Relaxed structures: Pnma YAlO3(001) on Pm-3m LaAlO3(110)

1 cell of YAlO3(001) on 2 of LaAlO3(110), with [100] along [1-10]; the film is strained by +2.6% and +0.6% in the plane and −1.0% along its normal. The learned potential PET-MAD placed the film on the substrate, for up to three pairs of terminations. DFT then relaxed up to 6 Å on each side of the interface, with the rest of the substrate held and the rest of the film rigid, and the same atoms of each slab alone.

The interface (28 Al, 14 La, 84 O and 14 Y atoms), relaxed in r2SCAN+rVV10:
140
Lattice="0 5.3384 0 -7.5497 0 0 0 0 50.4" pbc="T T F"
O -5.662 4.324 7.173
O -1.887 4.324 7.173
O -7.549 2.528 8.074
O -3.774 2.528 8.074
La -3.774 5.275 8.138
La 0.001 5.275 8.138
Al -5.661 2.824 8.247
Al -1.886 2.824 8.247
O -5.661 1.278 9.382
O -1.886 1.278 9.382
O -5.662 3.895 9.699
O -1.887 3.895 9.699
Al -5.661 0.003 10.857
O -3.775 0.019 10.857
Al -1.887 0.003 10.857
O 0 0.019 10.857
La -3.777 2.647 10.883
La -0.002 2.647 10.883
O -5.662 1.38 12.151
O -1.887 1.38 12.151
O -5.66 4.064 12.265
O -1.885 4.064 12.265
La -3.775 0 13.533
La 0 0 13.533
Al -5.662 2.669 13.533
O -3.775 2.669 13.533
Al -1.887 2.669 13.533
O 0 2.669 13.533
O -5.662 1.335 14.868
O -1.887 1.335 14.868
O -5.662 4.004 14.868
O -1.887 4.004 14.868
Al -5.662 0 16.202
O -3.775 0 16.202
Al -1.887 0 16.202
O 0 0 16.202
La -3.775 2.669 16.202
La 0 2.669 16.202
O -5.662 1.335 17.537
O -1.887 1.335 17.537
O -5.662 4.004 17.537
O -1.887 4.004 17.537
La -3.775 0 18.872
La 0 0 18.872
Al -5.662 2.669 18.872
O -3.775 2.669 18.872
Al -1.887 2.669 18.872
O 0 2.669 18.872
O -5.62 1.314 20.191
O -1.929 1.314 20.191
O -5.614 3.985 20.237
O -1.935 3.984 20.237
O 0 5.321 21.41
La -3.776 2.652 21.534
La -0.001 2.689 21.532
Al -5.687 0.007 21.552
Al -1.863 0.007 21.552
O -3.775 0.004 21.66
O -5.813 1.395 22.84
O -1.736 1.396 22.839
O -5.797 4.045 22.958
O -1.752 4.046 22.958
O -3.775 2.682 23.997
La -0.001 0.058 24.19
La -3.776 5.258 24.203
Al -5.646 2.654 24.262
Al -1.903 2.654 24.262
O 0 2.683 24.554
O -5.412 1.208 25.441
O -2.138 1.207 25.441
O -5.41 3.863 25.736
O -2.139 3.863 25.736
O 0 5.261 26.545
Y -3.774 2.486 26.755
Al -5.666 0.054 26.893
Al -1.884 0.054 26.893
Y -0.001 2.961 26.905
O -3.775 0.162 27.265
O -6.009 1.614 27.942
O -1.542 1.614 27.943
O -5.977 4.265 28.37
O -1.572 4.265 28.371
O -3.775 2.824 28.977
Y 0.001 0.32 29.338
Al -5.662 2.706 29.428
Al -1.888 2.706 29.429
Y -3.775 5.087 29.504
O -0.001 2.593 29.864
O -5.32 1.137 30.476
O -2.23 1.137 30.478
O -5.315 3.807 30.931
O -2.236 3.808 30.931
O -7.547 5.25 31.554
Y -3.776 2.42 31.904
Al -5.662 0.036 31.983
Al -1.888 0.035 31.984
Y 0.001 2.99 32.065
O -3.778 0.158 32.413
O -6.003 1.606 33.033
O -1.546 1.6 33.036
O -6.002 4.275 33.492
O -1.548 4.269 33.489
O -3.778 2.825 34.112
Y -7.547 0.321 34.461
Al -5.663 2.705 34.543
Al -1.888 2.704 34.542
Y -3.775 5.088 34.621
O -7.546 2.582 34.971
O -5.323 1.134 35.59
O -2.227 1.14 35.594
O -2.229 3.81 36.047
O -5.322 3.804 36.05
O -7.547 5.25 36.67
Y -3.776 2.42 37.019
Al -5.662 0.036 37.098
Al -1.888 0.035 37.099
Y 0.001 2.99 37.18
O -3.778 0.158 37.529
O -6.029 1.607 38.133
O -1.55 1.577 38.183
O -1.51 4.251 38.557
O -5.995 4.288 38.656
O -3.819 2.805 39.192
Al -5.649 2.697 39.648
Al -1.9 2.697 39.647
Y -0.011 0.305 39.664
Y -3.762 5.146 39.731
O -7.524 2.61 40.123
O -5.375 1.123 40.643
O -2.14 1.206 40.832
O -2.375 3.881 40.917
O -5.333 3.849 41.407
O -0.041 5.245 42.042
Al -5.484 0.216 42.216
Al -1.92 4.981 42.231
Y -7.344 2.817 42.342
Y -3.601 2.48 42.365
O -3.624 0.183 42.66
O -5.712 1.692 43.21
O -1.735 3.416 43.258

The strained slab of Pnma YAlO3(001) alone (14 Al, 42 O and 14 Y atoms), relaxed in r2SCAN+rVV10:
70
Lattice="0 5.3384 0 -7.5497 0 0 0 0 30.72" pbc="T T F"
O -2.036 1.987 6.656
O -5.618 3.708 6.702
O -0.149 5.225 7.236
Y -0.165 2.929 7.54
Y -3.976 2.593 7.558
Al -1.851 0.429 7.671
Al -5.832 5.184 7.692
O -3.74 0.156 7.856
O -5.99 1.554 8.498
O -1.402 1.519 8.99
O -1.64 4.199 9.055
O -5.953 4.282 9.26
O -3.802 2.795 9.774
Y -0.013 0.259 10.179
Y -3.761 5.103 10.238
Al -5.675 2.707 10.253
Al -1.875 2.711 10.251
O -7.507 2.606 10.7
O -5.334 1.118 11.24
O -2.266 1.155 11.339
O -2.224 3.833 11.709
O -5.296 3.803 11.761
O -7.547 5.251 12.374
Y -3.776 2.42 12.724
Al -5.662 0.036 12.803
Al -1.888 0.036 12.804
Y 0.001 2.991 12.884
O -3.778 0.159 13.233
O -6.003 1.607 13.853
O -1.546 1.601 13.856
O -6.002 4.276 14.312
O -1.548 4.27 14.309
O -3.778 2.826 14.932
Y -7.547 0.322 15.281
Al -5.663 2.706 15.363
Al -1.888 2.705 15.362
Y -3.775 5.089 15.441
O -7.546 2.583 15.791
O -5.323 1.135 16.409
O -2.227 1.141 16.414
O -5.322 3.805 16.87
O -2.229 3.81 16.867
O -7.547 5.251 17.49
Y -3.776 2.42 17.839
Al -5.662 0.036 17.918
Al -1.888 0.036 17.919
Y 0.001 2.991 18
O -3.778 0.159 18.348
O -6.029 1.608 18.953
O -1.55 1.578 19.003
O -1.51 4.251 19.377
O -5.995 4.289 19.476
O -3.819 2.806 20.012
Y -0.011 0.305 20.484
Al -5.649 2.698 20.468
Al -1.9 2.698 20.467
Y -3.762 5.147 20.551
O -7.524 2.611 20.943
O -5.375 1.123 21.463
O -2.14 1.207 21.652
O -2.375 3.882 21.737
O -5.333 3.849 22.227
O -0.041 5.245 22.862
Al -5.484 0.217 23.036
Al -1.92 4.982 23.051
Y -3.601 2.481 23.185
Y -7.344 2.818 23.162
O -3.624 0.184 23.48
O -5.712 1.692 24.03
O -1.735 3.417 24.078

The interface (28 Al, 14 La, 84 O and 14 Y atoms), relaxed in r2SCAN+rVV10:
140
Lattice="0 5.3384 0 -7.5497 0 0 0 0 50.4" pbc="T T F"
O -5.662 4.324 7.256
O -1.887 4.324 7.256
O -7.549 2.528 8.156
O -3.774 2.528 8.156
La -3.774 5.275 8.22
La 0.001 5.275 8.22
Al -5.661 2.824 8.329
Al -1.886 2.824 8.329
O -5.661 1.278 9.464
O -1.886 1.278 9.464
O -5.662 3.895 9.782
O -1.887 3.895 9.782
Al -5.661 0.003 10.939
O -3.775 0.019 10.94
Al -1.887 0.003 10.939
O 0 0.019 10.94
La -3.777 2.647 10.965
La -0.002 2.647 10.965
O -5.662 1.38 12.233
O -1.887 1.38 12.233
O -5.66 4.064 12.348
O -1.885 4.064 12.348
La -3.775 0 13.616
La 0 0 13.616
Al -5.662 2.669 13.616
O -3.775 2.669 13.616
Al -1.887 2.669 13.616
O 0 2.669 13.616
O -5.662 1.335 14.95
O -1.887 1.335 14.95
O -5.662 4.004 14.95
O -1.887 4.004 14.95
Al -5.662 0 16.285
O -3.775 0 16.285
Al -1.887 0 16.285
O 0 0 16.285
La -3.775 2.669 16.285
La 0 2.669 16.285
O -5.662 1.335 17.62
O -1.887 1.335 17.62
O -5.662 4.004 17.62
O -1.887 4.004 17.62
La -3.775 0 18.954
La 0 0 18.954
Al -5.662 2.669 18.954
O -3.775 2.669 18.954
Al -1.887 2.669 18.954
O 0 2.669 18.954
O -5.615 1.352 20.318
O -1.934 1.353 20.319
O -5.62 4.023 20.274
O -1.93 4.023 20.274
O 0 0.014 21.493
La -0.001 2.65 21.614
La -3.776 2.687 21.616
Al -5.687 5.33 21.634
Al -1.863 5.33 21.634
O -3.775 5.335 21.742
O -5.811 3.942 22.922
O -1.737 3.942 22.922
O -5.798 1.292 23.04
O -1.751 1.29 23.04
O -3.775 2.653 24.08
La -3.775 0.079 24.285
Al -5.647 2.683 24.344
Al -1.903 2.683 24.343
La 0 5.279 24.273
O 0 2.654 24.637
O -5.411 4.128 25.524
O -2.138 4.128 25.523
O -5.411 1.473 25.818
O -2.139 1.474 25.818
O 0 0.076 26.627
Y -3.775 2.851 26.837
Y 0 2.376 26.986
Al -5.666 5.282 26.976
Al -1.884 5.282 26.976
O -3.774 5.173 27.348
O -6.008 3.722 28.024
O -1.542 3.722 28.024
O -5.977 1.07 28.453
O -1.573 1.07 28.453
O -3.774 2.513 29.059
Y 0 5.015 29.42
Al -5.662 2.629 29.51
Al -1.887 2.629 29.511
Y -3.775 0.249 29.586
O 0 2.742 29.946
O -5.319 4.199 30.558
O -2.23 4.199 30.56
O -5.314 1.528 31.012
O -2.236 1.528 31.013
O -7.547 0.085 31.636
Y -3.776 2.916 31.985
Y -7.549 2.345 32.146
Al -5.662 5.3 32.064
Al -1.888 5.301 32.066
O -3.778 5.178 32.495
O -6.003 3.73 33.114
O -1.546 3.736 33.118
O -6.002 1.06 33.574
O -1.547 1.067 33.571
O -3.778 2.511 34.194
Y -7.547 5.015 34.543
Al -5.663 2.63 34.625
Al -1.888 2.632 34.624
Y -3.775 0.248 34.702
O -7.546 2.753 35.053
O -5.323 4.202 35.671
O -2.227 4.196 35.675
O -5.322 1.532 36.132
O -2.229 1.526 36.129
O -7.547 0.085 36.751
Y -3.776 2.916 37.101
Al -5.662 5.3 37.18
Al -1.888 5.301 37.181
Y -7.549 2.345 37.262
O -3.778 5.178 37.61
O -6.013 3.719 38.197
O -1.537 3.721 38.199
O -6.013 1.071 38.693
O -1.538 1.072 38.69
O -3.775 2.494 39.322
Al -5.665 2.629 39.741
Al -1.884 2.629 39.74
Y -0.001 5.032 39.657
Y -3.777 0.276 39.85
O 0 2.784 40.174
O -5.383 4.232 40.658
O -2.17 4.231 40.658
O -5.371 1.525 41.313
O -2.181 1.525 41.31
O 0 0.193 42.092
Al -5.622 5.17 42.198
Al -1.924 5.17 42.196
Y 0 2.564 42.381
Y -3.774 2.932 42.372
O -3.773 5.242 42.559
O -5.804 3.628 43.174
O -1.744 3.627 43.173

The strained slab of Pnma YAlO3(001) alone (14 Al, 42 O and 14 Y atoms), relaxed in r2SCAN+rVV10:
70
Lattice="0 5.3384 0 -7.5497 0 0 0 0 30.24" pbc="T T F"
O -5.517 1.627 6.573
O -2.032 1.627 6.573
O 0.001 0.022 7.182
Y 0.001 2.331 7.363
Y -3.774 2.699 7.357
Al -5.698 0.097 7.551
Al -1.85 0.097 7.551
O -3.774 5.072 7.659
O -5.955 3.736 8.422
O -1.594 3.736 8.423
O -5.941 1.03 9.087
O -1.608 1.029 9.087
O -3.774 2.483 9.563
Y -7.549 4.984 9.901
Al -5.658 2.633 10.001
Al -1.891 2.633 10.002
Y -3.774 0.235 10.092
O 0 2.764 10.41
O -5.318 4.191 11.042
O -2.23 4.191 11.044
O -5.311 1.541 11.538
O -2.239 1.54 11.538
O -7.546 0.084 12.133
Y -3.776 2.915 12.483
Y -7.549 2.344 12.644
Al -5.662 5.299 12.562
Al -1.888 5.299 12.563
O -3.778 5.177 12.992
O -6.003 3.729 13.612
O -1.546 3.735 13.616
O -6.002 1.059 14.071
O -1.547 1.065 14.068
O -3.778 2.51 14.691
Y -7.547 5.014 15.04
Al -5.663 2.629 15.122
Al -1.888 2.631 15.121
Y -3.775 0.246 15.2
O -7.546 2.752 15.55
O -5.322 4.2 16.169
O -2.227 4.194 16.173
O -5.322 1.53 16.63
O -2.229 1.525 16.626
O -7.546 0.084 17.249
Y -3.776 2.915 17.598
Al -5.662 5.299 17.677
Al -1.888 5.299 17.679
Y -7.549 2.344 17.759
O -3.778 5.177 18.108
O -6.012 3.718 18.695
O -1.536 3.72 18.696
O -6.013 1.07 19.19
O -1.538 1.071 19.187
O -3.775 2.492 19.819
Al -5.665 2.627 20.239
Al -1.884 2.627 20.237
Y -0.001 5.031 20.155
Y -3.776 0.274 20.348
O 0 2.782 20.671
O -5.382 4.231 21.156
O -2.17 4.229 21.156
O -5.371 1.524 21.81
O -2.18 1.524 21.808
O 0 0.192 22.589
Al -5.622 5.169 22.695
Al -1.924 5.168 22.694
Y 0.001 2.563 22.879
Y -3.774 2.93 22.869
O -3.773 5.241 23.056
O -5.804 3.627 23.671
O -1.744 3.626 23.671
